Relaxed structures from a DFT study of an O vacancy holding one H in amorphous In-Ga-Zn oxide (In:Ga:Zn = 2:1:3)

They can include metastable forms and reference structures, such as a clean host or a free molecule. Learned potentials proposed many of the starting structures, and made any amorphous part.

A periodic cell (Ga12HIn24O89Zn36, charge +1), relaxed in r2SCAN:
162
Lattice="12.6289 0 0 0 12.6289 0 0 0 12.6289" pbc="T T T"
O 4.55 1.15 0.059
O 8.355 2.69 0.107
O 10.39 4.839 0.532
Zn 4.25 5.496 0.493
H 5.914 8.644 0.541
Zn 11.743 11.821 0.529
O 5.793 4.299 0.564
O 0.3 6.971 0.706
O 7.755 7.014 0.765
O 8.58 10.287 0.81
O 0.526 0.523 0.921
O 0.651 3.661 0.854
Zn 11.898 8.694 1.123
In 6.576 11.28 1.105
Zn 9.064 1.32 1.187
Zn 9.026 5.842 1.619
O 1.945 10.092 1.727
Zn 1.395 2.155 1.789
In 1.454 5.551 1.827
In 11.461 3.641 1.943
Zn 4.473 1.091 1.96
Zn 1.693 12.001 2.034
O 6.111 2.245 2.225
O 4.929 6.092 2.249
In 5.983 7.925 2.167
O 10.89 11.677 2.286
O 8.113 12.616 2.275
Ga 6.14 4.195 2.425
Ga 9.173 11.07 2.429
O 2.73 1.117 2.719
O 10.057 2.257 2.694
O 5.391 12.148 2.682
O 6.704 9.943 2.8
O 7.896 4.68 2.877
O 11.9 8.808 3.023
O 2.584 4.193 3.12
O 12.43 5.089 3.139
O 9.779 6.876 3.055
Ga 2.467 8.913 3.086
O 2.187 7.069 3.181
O 4.281 8.984 3.204
O 0.099 2.356 3.275
In 11.524 0.672 3.429
Zn 11.671 6.826 3.366
Ga 5.024 10.618 3.74
O 0.627 12.031 3.691
In 6.747 0.849 3.783
Zn 3.774 2.759 4.032
Zn 8.995 3.362 3.955
O 5.134 4.172 4.04
O 6.813 7.553 3.992
In 3.836 5.904 4.074
O 9.13 10.251 4.051
Zn 0.009 10.276 4.224
Ga 7.574 9.212 4.418
In 8.376 6.234 4.488
Zn 10.451 8.674 4.527
O 3.462 11.365 4.494
In 1.004 3.875 4.552
In 2.159 0.391 4.742
O 1.674 9.252 4.781
O 4.933 1.401 4.891
O 7.601 2.48 5.032
O 9.69 4.638 5.314
O 11.873 6.904 5.332
O 6.062 10.037 5.346
O 10.95 0.407 5.397
O 7.796 12.433 5.401
O 2.313 2.35 5.47
O 8.838 8.114 5.498
Zn 6.129 3.743 5.639
O 2.139 5.495 5.643
In 1.22 7.397 5.661
O 11.415 9.966 5.718
Zn 9.894 11.328 5.7
O 7.169 5.309 5.934
O 12.235 3.359 6.029
O 4.591 6.589 5.972
Zn 11.377 5.185 6.105
Zn 5.121 8.508 6.264
In 2.773 10.578 6.294
Ga 8.083 1.338 6.426
O 1.402 12.119 6.546
Ga 11.352 1.807 6.553
In 4.714 1.384 6.939
Zn 8.661 4.561 6.983
In 6.741 11.285 6.969
Zn 6.428 6.55 7.118
O 9.643 1.882 7.197
O 4.95 3.502 7.238
O 3.517 8.943 7.164
O 8.861 10.581 7.202
O 4.506 11.831 7.216
Zn 1.505 2.52 7.269
In 3.588 5.304 7.385
Zn 8.775 8.507 7.382
Zn 11.792 9.119 7.416
O 0.775 7.979 7.649
O 6.702 8.452 7.572
O 6.734 0.863 7.666
O 12.523 1.596 8.044
O 11.589 5.436 8.035
O 8.646 6.361 8.017
O 3.057 1.298 8.329
O 1.989 4.142 8.256
O 7.936 3.544 8.367
In 0.416 12.124 8.492
O 5.617 5.847 8.739
O 10.447 8.266 8.661
Zn 2.357 8.678 8.672
Ga 10.294 6.431 8.843
O 11.638 10.61 8.787
Ga 3.511 12.092 8.784
In 0.775 6.012 8.934
O 2.145 10.861 8.911
Zn 9.548 11.034 8.938
Zn 8.997 2.147 9.026
O 2.792 6.71 9.037
O 6.892 10.958 9.04
In 6.07 3.771 9.263
Zn 6.81 9.156 9.382
Zn 2.998 2.827 9.596
Zn 7.533 6.333 9.617
O 9.181 0.257 9.715
Zn 12.422 2.961 9.748
In 6.762 0.144 9.962
O 4.649 12.38 10.146
Zn 4.194 5.988 10.198
O 4.247 4.019 10.33
O 6.611 2.116 10.412
O 10.517 2.645 10.352
O 12.321 0.149 10.451
O 0.166 7.531 10.483
In 11.46 9.251 10.521
O 0.133 4.778 10.599
O 9.961 5.837 10.558
O 1.474 2.359 10.749
O 7.349 7.963 10.674
O 9.514 10.153 10.74
Ga 10.654 0.811 10.756
O 7.352 4.85 10.847
In 9.208 4.037 11.442
Zn 1.13 0.706 11.674
O 2.687 8.834 11.662
Zn 1.527 4.002 11.76
O 4.878 6.846 11.76
Zn 1.659 7.239 11.821
In 11.585 6.174 11.851
Zn 8.888 11.586 11.872
Ga 4.181 12.169 11.888
O 2.367 11.849 11.999
Zn 4.566 8.753 12.149
O 7.168 12.462 12.061
Zn 6.625 6.007 12.199
In 8.654 8.542 12.189
O 10.661 8.097 12.308
O 12.514 10.15 12.356
O 10.245 0.287 12.475
In 6.31 2.333 12.473
O 2.455 5.54 12.528
Ga 1.765 10.178 12.471
O 4.926 10.643 12.578

A periodic cell (Ga12HIn24O89Zn36, charge +1), relaxed in HSE06:
162
Lattice="12.6289 0 0 0 12.6289 0 0 0 12.6289" pbc="T T T"
O 4.581 1.131 0.058
O 8.344 2.684 0.096
O 10.392 4.833 0.534
Zn 4.251 5.517 0.499
Zn 11.741 11.832 0.535
O 5.788 4.301 0.574
H 5.922 8.627 0.564
O 0.279 6.948 0.712
O 7.769 7.014 0.739
O 8.579 10.282 0.816
O 0.546 0.509 0.909
O 0.645 3.654 0.87
Zn 11.902 8.689 1.119
In 6.578 11.28 1.11
Zn 9.063 1.327 1.19
Zn 9.017 5.848 1.621
O 1.948 10.086 1.743
Zn 1.382 2.134 1.795
In 1.443 5.545 1.837
In 11.463 3.64 1.941
Zn 4.482 1.076 1.955
Zn 1.694 11.997 2.044
O 6.106 2.248 2.234
In 5.96 7.934 2.188
O 4.91 6.11 2.259
O 10.873 11.708 2.285
O 8.101 12.621 2.273
Ga 6.137 4.187 2.43
Ga 9.164 11.084 2.428
O 2.743 1.123 2.73
O 10.062 2.274 2.691
O 5.402 12.147 2.693
O 6.699 9.949 2.802
O 7.882 4.69 2.878
O 11.9 8.803 3.024
O 2.563 4.202 3.131
O 12.424 5.076 3.136
O 9.769 6.873 3.058
Ga 2.473 8.91 3.1
O 2.182 7.069 3.183
O 4.281 8.995 3.216
O 0.085 2.344 3.268
In 11.518 0.673 3.439
Zn 11.654 6.812 3.361
Ga 5.031 10.623 3.749
O 0.622 12.03 3.693
In 6.741 0.858 3.788
Zn 3.759 2.753 4.036
Zn 8.987 3.379 3.956
O 5.112 4.177 4.027
O 6.82 7.57 3.985
O 9.126 10.264 4.046
In 3.817 5.895 4.071
Zn 0.026 10.263 4.242
Ga 7.575 9.225 4.415
In 0.989 3.856 4.546
In 8.369 6.248 4.486
Zn 10.448 8.684 4.516
O 3.464 11.366 4.504
In 2.153 0.376 4.738
O 1.696 9.232 4.805
O 4.944 1.422 4.902
O 7.598 2.488 5.027
O 9.669 4.658 5.316
O 11.863 6.895 5.32
O 10.959 0.402 5.394
O 2.287 2.331 5.449
O 6.073 10.051 5.351
O 7.778 12.458 5.405
O 8.837 8.124 5.484
Zn 6.121 3.752 5.621
O 2.115 5.486 5.634
In 1.192 7.375 5.633
O 11.42 9.956 5.722
Zn 9.902 11.32 5.707
O 7.151 5.329 5.913
O 12.21 3.354 6.001
O 4.542 6.6 5.98
Zn 11.364 5.178 6.107
Zn 5.132 8.517 6.274
In 2.794 10.595 6.306
Ga 8.072 1.363 6.43
Ga 11.356 1.802 6.548
O 1.412 12.112 6.539
In 4.736 1.4 6.94
Zn 8.63 4.589 6.983
In 6.747 11.315 6.965
Zn 6.39 6.529 7.119
O 9.651 1.858 7.189
O 4.93 3.525 7.223
O 3.605 9.048 7.248
O 8.857 10.588 7.207
O 4.514 11.868 7.209
Zn 1.535 2.474 7.272
In 3.547 5.271 7.352
Zn 8.772 8.499 7.368
Zn 11.805 9.116 7.426
O 0.797 7.968 7.62
O 6.713 8.423 7.568
O 6.731 0.873 7.664
O 12.533 1.58 8.026
O 11.603 5.461 8.031
O 8.662 6.345 8.03
O 1.972 4.124 8.246
O 3.083 1.321 8.315
O 7.895 3.488 8.304
In 0.418 12.121 8.493
Zn 2.378 8.622 8.628
O 10.451 8.266 8.659
O 5.664 5.843 8.767
Ga 10.303 6.435 8.849
O 11.656 10.604 8.802
Ga 3.522 12.115 8.774
In 0.775 5.993 8.941
O 2.139 10.924 8.923
Zn 9.559 11.034 8.942
Zn 9.009 2.15 9.01
O 2.794 6.665 9.004
O 6.878 10.976 9.024
In 6.086 3.772 9.265
Zn 6.794 9.169 9.36
Zn 2.998 2.838 9.598
Zn 7.529 6.353 9.624
O 9.181 0.257 9.717
Zn 12.431 2.939 9.764
In 6.759 0.143 9.972
O 4.651 12.384 10.145
Zn 4.217 5.979 10.176
O 4.268 4.014 10.313
O 12.317 0.187 10.434
O 6.599 2.111 10.416
O 10.505 2.646 10.353
O 0.166 7.524 10.479
In 11.46 9.243 10.523
O 0.134 4.777 10.603
O 9.984 5.819 10.556
O 7.365 7.995 10.665
O 9.533 10.151 10.744
Ga 10.643 0.813 10.755
O 1.488 2.361 10.761
O 7.381 4.843 10.843
In 9.218 4.038 11.459
Zn 1.143 0.685 11.658
O 2.679 8.822 11.702
Zn 1.508 4.003 11.78
In 11.58 6.173 11.849
O 4.883 6.837 11.751
Zn 1.643 7.235 11.842
Zn 8.892 11.577 11.876
Ga 4.2 12.155 11.884
O 2.389 11.839 12.016
O 7.167 12.43 12.051
Zn 6.63 5.997 12.196
In 8.657 8.544 12.187
Zn 4.563 8.743 12.158
O 10.661 8.096 12.295
O 12.52 10.152 12.362
O 10.243 0.288 12.468
In 6.303 2.351 12.466
Ga 1.768 10.179 12.487
O 2.447 5.539 12.556
O 4.947 10.636 12.578

A periodic cell (Ga12HIn24O89Zn36, charge +1), relaxed in r2SCAN:
162
Lattice="12.6289 0 0 0 12.6289 0 0 0 12.6289" pbc="T T T"
O 4.558 1.059 0.079
O 8.306 2.733 0.063
Zn 4.311 5.464 0.356
O 10.263 4.944 0.468
O 5.663 4.15 0.638
O 0.31 7.041 0.59
Zn 11.801 11.966 0.559
O 0.567 3.695 0.793
O 7.571 7.252 0.787
O 8.65 10.434 0.773
O 0.655 0.592 0.941
Zn 11.896 8.711 1.148
In 6.604 11.314 1.089
Zn 9.008 1.399 1.208
Zn 8.853 5.901 1.572
In 1.365 5.615 1.747
Zn 1.457 2.284 1.83
O 2.058 10.165 1.815
In 11.382 3.691 1.854
Zn 4.479 1.039 1.972
O 4.769 6.219 2.133
In 5.943 7.868 2.14
Zn 1.711 12.076 2.12
O 8.109 0 2.297
O 6.172 2.084 2.266
O 10.949 11.792 2.309
Ga 6.157 3.981 2.409
Ga 9.258 11.152 2.406
O 6.702 9.755 2.559
O 10.008 2.323 2.693
O 5.401 12.071 2.716
O 2.78 1.17 2.815
O 7.816 4.691 2.884
O 2.462 4.163 2.982
O 9.613 6.888 3.02
O 12.329 5.144 3.065
O 11.868 8.834 3.053
O 0.044 2.42 3.195
O 2.085 7.098 3.19
Ga 2.437 8.922 3.163
Zn 11.51 6.846 3.316
O 4.277 8.931 3.429
In 11.528 0.756 3.495
Ga 4.963 10.654 3.813
O 0.637 12.088 3.764
In 6.728 0.778 3.884
In 3.687 5.724 3.885
Zn 8.961 3.375 3.987
O 5.078 4.027 3.962
O 9.16 10.29 3.997
O 6.683 7.574 4.08
Zn 3.785 2.59 4.154
Ga 7.641 9.233 4.28
Zn 0.029 10.311 4.268
In 0.918 3.874 4.494
In 8.302 6.241 4.544
Zn 10.513 8.685 4.672
O 3.464 11.32 4.673
O 1.655 9.266 4.849
In 2.186 0.344 4.872
O 4.905 1.225 5.088
O 7.567 2.467 5.066
O 6.172 10.062 5.176
O 9.603 4.672 5.334
O 11.784 6.951 5.286
Zn 5.102 8.17 5.266
O 10.933 0.471 5.446
O 2.227 2.373 5.425
O 8.805 8.161 5.452
O 7.835 12.402 5.454
Zn 6.116 3.764 5.633
O 2.047 5.425 5.551
In 1.178 7.35 5.591
O 4.589 6.309 5.692
Zn 9.911 11.388 5.71
O 11.438 10.039 5.774
O 12.143 3.388 5.974
Zn 11.328 5.207 6.059
O 7.107 5.364 6.064
Ga 8.061 1.311 6.465
In 2.847 10.492 6.52
Ga 11.337 1.852 6.632
O 3.739 8.629 6.647
O 1.453 12.047 6.633
In 6.817 11.056 6.973
Zn 8.645 4.618 7.057
In 3.69 5.08 7.147
In 4.685 1.143 7.188
O 9.591 1.977 7.216
O 5.029 3.349 7.248
Zn 6.368 6.743 7.177
O 8.935 10.605 7.212
Zn 1.567 2.568 7.297
Zn 8.764 8.546 7.384
O 4.735 11.491 7.402
H 4.114 8.431 7.516
Zn 11.939 9.233 7.462
O 0.856 7.905 7.591
O 6.74 8.579 7.633
O 6.77 0.838 7.746
O 8.771 6.478 7.945
O 11.633 5.487 7.97
O 12.55 1.68 8.079
O 2.067 4.287 8.218
O 2.913 1.422 8.284
O 5.244 5.864 8.51
O 8.054 3.757 8.616
O 10.477 8.458 8.609
In 0.862 12.228 8.642
O 2.54 10.538 8.742
Ga 10.467 6.62 8.751
In 0.837 6 8.861
O 12.522 10.351 8.997
Zn 8.995 2.184 9.056
Zn 9.108 10.992 9.069
Zn 1.707 8.825 9.237
Ga 4.355 10.76 9.151
O 7.093 10.947 9.16
In 6.061 3.917 9.262
Zn 6.266 9.129 9.472
Zn 3.078 2.832 9.612
Zn 12.436 3.011 9.73
Zn 8.007 6.428 9.696
O 2.51 6.978 9.667
O 9.206 0.322 9.77
In 6.755 0.215 9.934
O 4.674 12.313 10.114
Zn 4.107 6.047 10.15
O 6.511 2.189 10.368
O 10.54 2.701 10.364
O 4.256 4.093 10.386
O 9.928 5.93 10.437
O 0.012 7.605 10.393
O 12.418 0.174 10.463
O 0.106 4.83 10.559
In 11.516 9.394 10.592
Ga 10.744 0.866 10.731
O 1.509 2.422 10.74
O 7.416 8.045 10.652
O 9.621 10.304 10.796
O 7.285 5.055 10.868
Zn 4.462 8.994 11.339
In 9.144 4.085 11.379
O 2.49 8.98 11.524
Zn 1.742 7.195 11.63
Zn 1.243 0.782 11.703
Zn 1.508 4.064 11.736
O 4.784 7.068 11.748
In 11.55 6.251 11.787
Zn 6.589 6.492 11.915
Zn 8.929 11.786 11.884
Ga 4.227 12.089 11.876
O 2.404 11.843 11.97
O 7.156 12.562 12.072
In 8.68 8.724 12.17
O 10.623 8.144 12.345
In 6.27 2.296 12.428
O 10.317 0.43 12.486
O 2.472 5.543 12.532
O 12.495 10.232 12.498
Ga 1.742 10.232 12.577
O 4.994 10.522 12.567

A periodic cell (Ga12HIn24O89Zn36, charge +1), relaxed in HSE06:
162
Lattice="12.6289 0 0 0 12.6289 0 0 0 12.6289" pbc="T T T"
O 4.581 1.057 0.09
O 8.274 2.722 0.055
Zn 4.297 5.496 0.387
O 10.253 4.932 0.472
O 0.279 7.006 0.585
Zn 11.802 11.961 0.56
O 5.637 4.151 0.666
O 0.552 3.678 0.798
O 7.576 7.254 0.795
O 8.658 10.421 0.781
O 0.666 0.574 0.933
Zn 11.904 8.704 1.125
In 6.616 11.308 1.105
Zn 8.99 1.399 1.209
Zn 8.85 5.903 1.588
In 1.343 5.602 1.74
Zn 1.449 2.264 1.836
O 2.038 10.152 1.829
In 11.382 3.68 1.851
Zn 4.497 1.026 1.981
O 4.752 6.267 2.146
Zn 1.713 12.071 2.13
In 5.97 7.87 2.156
O 6.176 2.081 2.294
O 10.938 11.806 2.305
O 8.105 12.621 2.3
Ga 6.154 3.963 2.423
Ga 9.255 11.152 2.408
O 6.721 9.745 2.557
O 10.004 2.338 2.686
O 5.417 12.065 2.731
O 2.789 1.16 2.822
O 7.795 4.702 2.892
O 2.433 4.167 2.97
O 9.601 6.89 3.038
O 11.871 8.818 3.037
O 12.315 5.127 3.054
O 0.033 2.399 3.191
O 2.076 7.09 3.168
Ga 2.443 8.906 3.161
Zn 11.501 6.833 3.307
O 4.277 8.963 3.431
In 11.522 0.746 3.495
Ga 4.951 10.68 3.843
O 0.627 12.07 3.767
In 6.739 0.779 3.894
In 3.654 5.705 3.863
Zn 8.952 3.395 3.985
O 5.05 4.026 3.953
O 9.157 10.296 3.996
O 6.669 7.598 4.098
Zn 3.787 2.562 4.173
Ga 7.625 9.26 4.296
Zn 0.049 10.274 4.269
In 0.906 3.857 4.48
In 8.283 6.265 4.549
Zn 10.493 8.689 4.647
O 3.451 11.345 4.692
In 2.145 0.333 4.879
O 1.692 9.224 4.873
O 4.934 1.226 5.095
O 7.569 2.481 5.071
Zn 5.046 8.161 5.212
O 6.181 10.115 5.181
O 9.568 4.699 5.337
O 11.769 6.948 5.274
O 10.952 0.466 5.44
O 2.205 2.351 5.409
O 2.001 5.406 5.534
O 8.789 8.174 5.451
O 7.835 12.428 5.458
Zn 6.11 3.777 5.616
In 1.145 7.317 5.571
O 4.493 6.333 5.667
Zn 9.931 11.374 5.718
O 11.446 10.015 5.757
O 12.105 3.39 5.927
Zn 11.305 5.204 6.048
O 7.064 5.404 6.043
Ga 8.056 1.331 6.468
In 2.877 10.504 6.53
Ga 11.337 1.86 6.611
O 1.472 12.04 6.652
O 3.925 8.73 6.762
Zn 8.592 4.65 7.047
In 6.823 11.104 6.982
In 3.685 5.088 7.139
In 4.708 1.158 7.177
O 9.603 1.949 7.213
O 5.021 3.367 7.222
Zn 6.345 6.753 7.202
O 8.924 10.612 7.208
Zn 1.609 2.561 7.302
Zn 8.749 8.555 7.38
H 4.629 8.83 7.42
O 4.734 11.508 7.432
Zn 11.945 9.218 7.462
O 0.89 7.893 7.577
O 6.771 0.837 7.744
O 6.717 8.585 7.653
O 12.562 1.682 8.044
O 11.628 5.503 7.954
O 8.744 6.474 7.962
O 2.068 4.306 8.202
O 2.971 1.457 8.263
O 5.231 5.838 8.503
O 8.01 3.715 8.562
O 10.472 8.43 8.59
In 0.732 12.223 8.593
Ga 10.449 6.605 8.746
O 2.498 10.505 8.746
In 0.81 5.971 8.873
O 12.279 10.487 8.926
Zn 9.008 2.189 9.045
Zn 1.976 8.687 9.089
Zn 9.141 11.011 9.065
In 6.059 3.9 9.244
Ga 4.32 10.781 9.173
O 7.111 10.97 9.156
Zn 6.304 9.161 9.499
Zn 3.098 2.821 9.625
Zn 8.015 6.43 9.726
O 2.5 6.909 9.689
O 9.209 0.323 9.776
Zn 12.446 2.963 9.76
In 6.747 0.206 9.955
O 4.669 12.315 10.139
Zn 4.13 6.019 10.159
O 12.418 0.252 10.445
O 6.499 2.175 10.364
O 10.521 2.701 10.376
O 4.289 4.07 10.389
O 9.927 5.901 10.429
O 12.61 7.577 10.386
O 0.09 4.811 10.559
In 11.53 9.38 10.552
Ga 10.724 0.868 10.746
O 7.429 8.046 10.681
O 1.535 2.423 10.752
O 9.633 10.279 10.794
O 7.3 5.032 10.872
In 9.143 4.076 11.406
Zn 4.466 8.979 11.401
Zn 1.705 7.192 11.633
O 2.514 8.941 11.596
Zn 1.263 0.762 11.694
Zn 1.488 4.065 11.746
O 4.807 7.04 11.743
In 11.53 6.245 11.776
Zn 6.61 6.479 11.927
Zn 8.929 11.758 11.879
Ga 4.246 12.082 11.901
O 2.425 11.828 11.995
O 7.156 12.52 12.068
In 8.695 8.726 12.179
O 10.62 8.131 12.336
In 6.238 2.338 12.405
O 10.307 0.415 12.487
O 2.458 5.54 12.544
O 12.504 10.228 12.473
Ga 1.749 10.221 12.585
O 5.008 10.523 12.597

A periodic cell (Ga12HIn24O89Zn36, charge +1), relaxed in r2SCAN:
162
Lattice="12.6289 0 0 0 12.6289 0 0 0 12.6289" pbc="T T T"
O 4.597 1.014 0.095
O 8.353 2.672 0.096
Zn 4.256 5.573 0.444
O 10.331 4.883 0.539
Zn 11.78 11.852 0.538
O 5.737 4.234 0.624
O 0.276 6.971 0.716
O 7.608 7.174 0.816
O 8.633 10.33 0.805
O 0.599 0.531 0.899
O 0.643 3.694 0.858
Zn 11.875 8.698 1.121
In 6.613 11.28 1.1
Zn 9.086 1.331 1.199
Zn 8.989 5.934 1.627
O 1.933 10.113 1.73
Zn 1.388 2.175 1.787
In 1.453 5.577 1.831
In 11.45 3.693 1.945
Zn 4.484 1.026 1.989
Zn 1.689 12.011 2.057
O 6.162 2.154 2.218
O 4.81 6.213 2.19
In 5.933 7.915 2.187
O 10.928 11.721 2.304
O 8.142 12.604 2.284
Ga 6.203 4.049 2.435
Ga 9.232 11.076 2.43
O 2.755 1.177 2.748
O 10.062 2.288 2.699
O 6.698 9.806 2.656
O 5.441 12.101 2.715
O 7.905 4.685 2.858
O 11.836 8.842 3.013
O 2.58 4.224 3.135
O 12.418 5.123 3.149
O 9.76 6.875 3.091
Ga 2.431 8.918 3.078
O 2.158 7.085 3.202
O 4.251 9 3.208
O 0.104 2.393 3.275
Zn 11.677 6.87 3.39
In 11.517 0.724 3.463
O 0.616 12.078 3.698
In 6.783 0.816 3.809
Ga 4.973 10.621 3.755
Zn 3.765 2.76 4.022
Zn 9.028 3.389 3.986
O 5.152 4.172 3.981
O 6.754 7.527 4.045
O 9.105 10.243 4.035
In 3.818 5.9 4.059
Zn 12.594 10.307 4.186
Ga 7.573 9.182 4.381
In 8.354 6.231 4.53
O 3.456 11.416 4.527
In 0.998 3.917 4.567
Zn 10.454 8.667 4.606
O 1.614 9.319 4.73
In 2.139 0.428 4.753
O 4.977 1.442 4.907
O 7.625 2.476 5.025
O 9.701 4.665 5.344
O 6.071 10.052 5.266
O 10.919 0.445 5.422
O 11.926 6.969 5.351
O 7.822 12.411 5.418
O 2.323 2.384 5.48
O 8.81 8.118 5.515
Zn 6.114 3.74 5.618
O 2.124 5.524 5.661
In 1.296 7.486 5.734
O 11.418 9.998 5.729
Zn 9.897 11.331 5.71
O 12.229 3.385 6.033
O 7.184 5.271 5.988
O 4.63 6.488 5.962
Zn 11.402 5.244 6.101
Zn 5.09 8.463 6.138
In 2.73 10.6 6.312
Ga 8.109 1.321 6.416
Ga 11.347 1.844 6.577
O 1.397 12.182 6.553
O 3.342 8.761 6.857
In 4.753 1.365 6.953
Zn 8.683 4.546 7.031
In 6.767 11.213 6.976
Zn 6.416 6.563 7.132
O 9.625 1.97 7.194
O 8.865 10.543 7.173
O 4.562 11.774 7.233
Zn 1.511 2.505 7.275
O 4.982 3.498 7.263
In 3.561 5.266 7.372
Zn 8.671 8.504 7.424
Zn 11.797 9.145 7.442
O 6.572 8.513 7.544
O 6.771 0.873 7.675
O 0.793 8.007 7.725
O 11.609 5.471 8.032
O 8.657 6.431 8.001
O 12.524 1.607 8.057
O 1.987 4.11 8.272
O 3.132 1.275 8.367
In 0.429 12.112 8.491
O 8.056 3.665 8.564
O 10.44 8.307 8.69
Zn 2.521 8.653 8.651
O 5.74 5.865 8.804
Ga 10.319 6.474 8.828
O 11.662 10.616 8.807
O 2.212 10.814 8.782
Ga 3.565 12.064 8.805
In 0.791 6.048 8.949
Zn 9.015 2.124 9.044
O 2.853 6.673 9.013
Zn 9.32 10.932 8.995
O 7.037 10.89 9.068
In 6.086 3.774 9.282
Zn 5.992 9.22 9.316
Zn 3.039 2.856 9.605
Zn 7.623 6.255 9.633
O 9.207 0.253 9.732
Zn 12.468 2.971 9.745
In 6.781 0.108 9.935
Zn 4.31 6.08 10.209
O 4.702 12.27 10.177
O 4.266 4.088 10.338
O 6.541 2.078 10.395
O 10.571 2.628 10.362
O 12.392 0.142 10.459
O 9.938 5.841 10.529
O 0.122 7.509 10.503
In 11.486 9.274 10.508
O 0.139 4.781 10.598
O 7.348 8.004 10.625
Ga 10.716 0.792 10.739
O 1.526 2.373 10.764
O 9.53 10.154 10.793
O 7.378 4.849 10.943
H 6.525 7.722 11.099
Zn 4.517 8.969 11.281
In 9.242 4.002 11.416
O 2.598 8.838 11.591
Zn 1.228 0.698 11.658
Zn 1.539 4.023 11.763
In 11.563 6.173 11.841
O 5.079 6.953 11.798
Zn 1.627 7.246 11.837
Zn 8.919 11.644 11.876
Ga 4.252 12.02 11.925
O 2.421 11.798 11.965
O 7.176 12.483 12.064
In 8.677 8.615 12.183
O 10.637 8.076 12.324
Zn 6.676 5.81 12.399
O 12.496 10.16 12.372
O 10.289 0.316 12.476
In 6.326 2.236 12.465
O 2.462 5.571 12.516
Ga 1.752 10.164 12.481
O 5.003 10.465 12.61

A periodic cell (Ga12HIn24O89Zn36, charge +1), relaxed in HSE06:
162
Lattice="12.6289 0 0 0 12.6289 0 0 0 12.6289" pbc="T T T"
O 4.62 1.013 0.094
O 8.345 2.663 0.095
O 10.333 4.874 0.541
Zn 4.253 5.605 0.457
Zn 11.778 11.865 0.543
O 5.734 4.242 0.63
O 0.244 6.943 0.727
O 7.601 7.175 0.821
O 8.641 10.331 0.815
O 0.616 0.519 0.889
O 0.63 3.684 0.87
Zn 11.878 8.696 1.117
In 6.613 11.276 1.101
Zn 9.086 1.334 1.207
Zn 8.969 5.92 1.627
Zn 1.377 2.156 1.791
In 1.433 5.565 1.842
O 1.934 10.111 1.755
In 11.449 3.687 1.945
Zn 4.494 1.012 1.983
Zn 1.684 12.007 2.068
O 6.155 2.159 2.227
O 4.812 6.235 2.206
In 5.95 7.912 2.217
O 10.909 11.76 2.3
O 8.128 12.609 2.286
Ga 6.191 4.047 2.435
Ga 9.224 11.094 2.437
O 6.715 9.798 2.643
O 10.062 2.307 2.704
O 5.454 12.096 2.723
O 2.767 1.177 2.753
O 7.879 4.697 2.866
O 11.829 8.835 3.014
O 2.554 4.229 3.147
O 12.404 5.108 3.147
O 9.728 6.872 3.082
Ga 2.45 8.913 3.09
O 2.162 7.082 3.188
O 4.265 9.011 3.222
O 0.092 2.377 3.265
Zn 11.638 6.85 3.364
In 11.511 0.724 3.478
O 0.61 12.075 3.703
In 6.775 0.829 3.814
Ga 4.974 10.633 3.764
Zn 3.749 2.751 4.025
Zn 9.012 3.411 3.989
O 5.126 4.17 3.967
In 3.793 5.885 4.044
O 9.117 10.267 4.041
O 6.736 7.564 4.089
Zn 12.616 10.288 4.198
Ga 7.59 9.212 4.381
In 8.339 6.257 4.532
O 3.451 11.414 4.532
In 0.975 3.889 4.568
Zn 10.476 8.667 4.627
In 2.137 0.414 4.743
O 1.633 9.289 4.747
O 4.976 1.447 4.912
O 7.615 2.49 5.028
O 9.666 4.696 5.342
O 11.883 6.97 5.326
O 6.094 10.09 5.254
O 10.932 0.435 5.423
O 7.798 12.444 5.42
O 2.294 2.365 5.458
O 8.818 8.134 5.499
Zn 6.103 3.767 5.605
O 2.07 5.515 5.645
In 1.236 7.458 5.694
O 11.444 9.988 5.748
Zn 9.929 11.317 5.736
O 12.169 3.384 5.983
O 7.158 5.307 5.974
O 4.572 6.467 5.953
Zn 11.376 5.238 6.1
Zn 5.13 8.453 6.066
In 2.749 10.618 6.327
Ga 8.104 1.346 6.417
O 1.416 12.187 6.547
Ga 11.356 1.837 6.574
O 3.447 8.839 6.875
In 4.788 1.384 6.95
Zn 8.648 4.592 7.031
In 6.771 11.251 6.961
Zn 6.354 6.546 7.146
O 9.638 1.931 7.195
O 4.962 3.52 7.248
O 8.854 10.55 7.179
O 4.589 11.814 7.225
Zn 1.581 2.407 7.296
In 3.495 5.222 7.322
Zn 8.658 8.49 7.409
O 6.577 8.492 7.516
Zn 11.836 9.14 7.471
O 6.777 0.894 7.678
O 0.845 7.983 7.691
O 12.543 1.589 8.035
O 11.632 5.505 8.021
O 8.685 6.428 8.012
O 3.16 1.298 8.346
O 1.97 4.07 8.255
O 8.018 3.623 8.507
In 0.452 12.103 8.497
Zn 2.602 8.594 8.599
O 10.454 8.31 8.698
O 5.805 5.865 8.846
Ga 10.34 6.483 8.835
O 11.766 10.575 8.839
O 2.235 10.866 8.773
Ga 3.591 12.089 8.79
Zn 9.021 2.125 9.031
In 0.795 6.047 8.954
O 2.862 6.611 8.971
O 7.013 10.913 9.048
Zn 9.19 10.913 9.031
In 6.1 3.777 9.287
Zn 5.934 9.218 9.26
Zn 3.041 2.873 9.613
Zn 7.648 6.266 9.65
O 9.19 0.249 9.744
Zn 12.481 2.956 9.747
In 6.771 0.116 9.954
Zn 4.334 6.071 10.182
O 4.7 12.302 10.179
O 4.292 4.082 10.328
O 12.388 0.179 10.437
O 6.539 2.082 10.407
O 10.562 2.625 10.357
O 9.967 5.814 10.522
O 0.124 7.502 10.506
In 11.485 9.273 10.509
O 0.145 4.783 10.595
Ga 10.704 0.788 10.729
O 7.378 8.007 10.653
O 1.538 2.374 10.773
O 9.535 10.149 10.801
O 7.421 4.838 10.951
H 6.536 7.755 11.094
Zn 4.494 8.969 11.263
In 9.26 3.992 11.439
Zn 1.232 0.682 11.645
O 2.598 8.817 11.677
Zn 1.517 4.023 11.781
In 11.559 6.174 11.835
O 5.075 6.93 11.791
Zn 1.609 7.237 11.865
Zn 8.924 11.641 11.889
Ga 4.262 12.022 11.923
O 2.434 11.79 11.975
O 7.175 12.455 12.06
In 8.681 8.617 12.207
O 10.634 8.076 12.312
Zn 6.668 5.818 12.374
O 12.5 10.162 12.386
O 10.291 0.319 12.466
In 6.319 2.261 12.464
Ga 1.755 10.168 12.506
O 2.449 5.562 12.554
O 5.012 10.48 12.612
